Relaxed structures from a DFT study of these cases:
- bulk polar (Pca21) HfO2; stress-free
- bulk fcc Rh; stress-free
- a shorted capacitor of polar (Pca21) HfO2 (001) between Rh(111) electrodes; 8 cation planes thick, fcc Rh strained to fit the film, abrupt single-domain model

They can include metastable forms, forms that only their symmetry keeps from distorting, and reference structures, such as a clean host or a free molecule. Many lattices were held, and may come from another functional. Learned potentials proposed many of the starting structures, and made any amorphous part.

A periodic stack of film and electrode (48 Hf, 96 O and 65 Rh atoms), relaxed in r2SCAN+rVV10 with its third lattice vector free:
209
Lattice="5.2214 5.0118 0 -5.2214 10.0236 0 0.8438 -2.9517 31.7617" pbc="T T T"
Hf -0.292 5.01 0.048
Hf 2.441 7.758 0.015
O 0.648 1.601 0.53
O -1.988 5.989 0.582
O 3.251 5.971 0.611
O -1.922 10.953 0.624
O 0.663 11.64 0.626
O 0.67 6.702 0.683
O 1.295 3.987 1.051
O -1.3 8.586 1.205
O -3.918 9.044 1.206
O -1.311 13.565 1.163
O -1.349 3.621 1.314
O 1.302 9.038 1.289
Hf 0.103 2.595 2.438
Hf 2.704 4.979 2.412
Hf -2.517 4.973 2.541
Hf 0.126 7.634 2.498
Hf -2.483 9.957 2.481
Hf 0.119 12.634 2.455
O 1.874 1.663 3.081
O -0.74 5.913 3.122
O 4.472 5.913 3.099
O -3.353 6.699 3.149
O -0.735 10.936 3.147
O 1.877 6.664 3.164
O 1.158 3.997 3.644
O 3.771 3.596 3.679
O -1.432 8.594 3.731
O -4.047 9.02 3.714
O -1.434 3.57 3.757
O 1.183 9.021 3.76
Hf 2.378 2.631 4.955
Hf -0.228 4.943 4.983
Hf 4.979 4.948 4.975
Hf 2.379 7.643 5.018
Hf -2.851 7.651 5.004
Hf -0.239 9.968 5.011
O 0.608 1.67 5.604
O -1.999 5.913 5.622
O 3.231 5.919 5.644
O 0.605 6.676 5.641
O -2.011 10.933 5.627
O 0.612 11.692 5.645
O 3.918 3.57 6.217
O 1.318 4.002 6.203
O -1.307 8.592 6.246
O -3.921 9.028 6.237
O -1.296 3.588 6.252
O 1.306 9.018 6.257
Hf 0.114 2.624 7.492
Hf -2.497 4.958 7.51
Hf 2.724 4.952 7.495
Hf 0.112 7.641 7.512
Hf -2.502 9.966 7.509
Hf 0.11 12.656 7.505
O 1.879 1.672 8.136
O -0.732 5.913 8.144
O 4.493 5.911 8.136
O -3.34 6.691 8.136
O 1.883 6.681 8.138
O -0.731 10.924 8.136
O 3.788 3.578 8.745
O 1.177 4.007 8.737
O -1.429 3.572 8.755
O -1.431 8.59 8.757
O -4.041 9.021 8.754
O 1.182 9.02 8.759
Hf 2.371 2.63 10.01
Hf -0.24 4.948 10.014
Hf 4.985 4.954 10.015
Hf -2.849 7.644 10.02
Hf 2.375 7.643 10.017
Hf -0.238 9.964 10.02
O 0.595 1.684 10.634
O -2.017 5.897 10.628
O 3.209 5.9 10.634
O 0.596 6.69 10.63
O -2.02 10.913 10.627
O 0.592 11.712 10.625
O -1.309 3.569 11.273
O 3.912 3.569 11.267
O 1.302 4.013 11.265
O -1.311 8.582 11.269
O -3.923 9.03 11.272
O 1.301 9.019 11.269
Hf 0.126 2.629 12.523
Hf -2.493 4.958 12.52
Hf 2.733 4.952 12.514
Hf 0.115 7.624 12.512
Hf -2.491 9.98 12.521
Hf 0.12 12.649 12.52
O -0.692 0.864 13.098
O 1.925 1.727 13.09
O -0.69 5.852 13.083
O -3.295 6.737 13.064
O 1.92 6.716 13.091
O -0.68 10.869 13.065
O -1.413 3.542 13.8
O 3.817 3.572 13.798
O 1.203 4.032 13.802
O -1.407 8.559 13.786
O -4.014 9.042 13.796
O 1.197 9.033 13.781
Hf -0.234 -0.036 15.011
Hf 2.365 2.663 15.031
Hf -0.279 4.926 15.02
Hf -2.869 7.64 15
Hf 2.339 7.635 14.998
Hf -0.259 9.941 14.996
O -2.136 5.789 15.414
O 0.489 6.744 15.426
O -2.086 10.842 15.388
O 0.516 11.773 15.411
O 0.538 1.788 15.462
O 3.162 5.861 15.505
O 3.887 3.574 16.332
O 1.241 4.114 16.348
O -1.415 8.549 16.327
O 1.196 8.986 16.323
O -3.99 9.066 16.348
O -1.414 3.491 16.378
Hf 0.162 2.635 17.44
Hf -2.591 4.991 17.397
Hf 2.782 5.026 17.439
Hf 0.031 7.51 17.398
Hf -2.51 10.1 17.365
Hf 0.11 12.546 17.388
O 2.153 2.004 17.569
O -3.211 6.883 17.648
O -0.557 10.668 17.619
O -0.516 0.775 17.729
O -0.698 5.644 17.666
O 1.875 6.767 17.763
Rh 2.739 2.207 19.7
Rh 0.302 0.992 19.795
Rh -1.124 5.37 19.771
Rh -3.216 6.868 19.795
Rh 1.594 9.17 19.849
Rh -0.432 10.688 19.781
Rh -1.605 2.681 19.888
Rh 5.181 3.393 19.914
Rh 0.803 3.773 19.934
Rh 1.276 6.522 19.856
Rh -0.821 8.053 19.895
Rh -2.863 9.504 19.91
Rh 3.188 4.859 20.044
Rh 1.852 0.968 21.997
Rh 4.261 2.108 22.009
Rh -2.116 4.089 22.045
Rh -1.729 6.74 22.036
Rh 1.071 10.613 22.021
Rh -0.143 2.505 22.072
Rh 2.273 3.639 22.128
Rh 0.313 5.248 22.072
Rh 2.708 6.38 22.128
Rh 0.671 7.911 22.085
Rh -3.755 8.263 22.097
Rh -1.338 9.473 22.105
Rh 4.701 4.817 22.196
Rh 0.998 -0.293 24.315
Rh 3.388 0.871 24.268
Rh -1.014 1.279 24.321
Rh 1.379 2.398 24.261
Rh 3.807 3.564 24.344
Rh -0.615 3.965 24.273
Rh 1.802 5.119 24.308
Rh -2.627 5.502 24.261
Rh -0.217 6.661 24.272
Rh 2.189 7.82 24.263
Rh -2.217 8.193 24.276
Rh 0.181 9.363 24.294
Rh 0.585 12.052 24.253
Rh 2.902 2.302 26.448
Rh 1.709 9.265 26.432
Rh 2.511 -0.367 26.515
Rh 0.487 1.138 26.465
Rh -1.528 2.66 26.516
Rh 0.893 3.872 26.466
Rh -1.123 5.408 26.455
Rh 1.279 6.569 26.472
Rh -3.102 6.975 26.492
Rh -0.295 10.819 26.489
Rh 5.298 3.454 26.603
Rh 3.293 4.992 26.563
Rh -0.723 8.145 26.558
Rh 2.002 1.024 28.612
Rh -0.03 2.604 28.645
Rh -2.035 4.067 28.636
Rh 0.333 5.273 28.645
Rh 0.814 8.042 28.639
Rh 1.262 10.693 28.609
Rh 1.636 -1.616 28.707
Rh 2.411 3.758 28.701
Rh 2.763 6.455 28.698
Rh -1.591 6.875 28.733
Rh -0.409 -0.113 28.777
Rh 4.457 2.233 28.779
Rh -1.168 9.552 28.942
O 1.503 2.45 30.062
O 4.173 0.971 30.471
O -0.704 5.925 30.462
O -3.51 5.731 30.574
O 2.17 6.112 30.607
O -0.32 0.475 30.694
Hf 3.25 -0.409 31.72
Hf 5.776 1.934 31.682
Hf -2.023 4.793 31.689
Hf 0.686 6.944 31.734
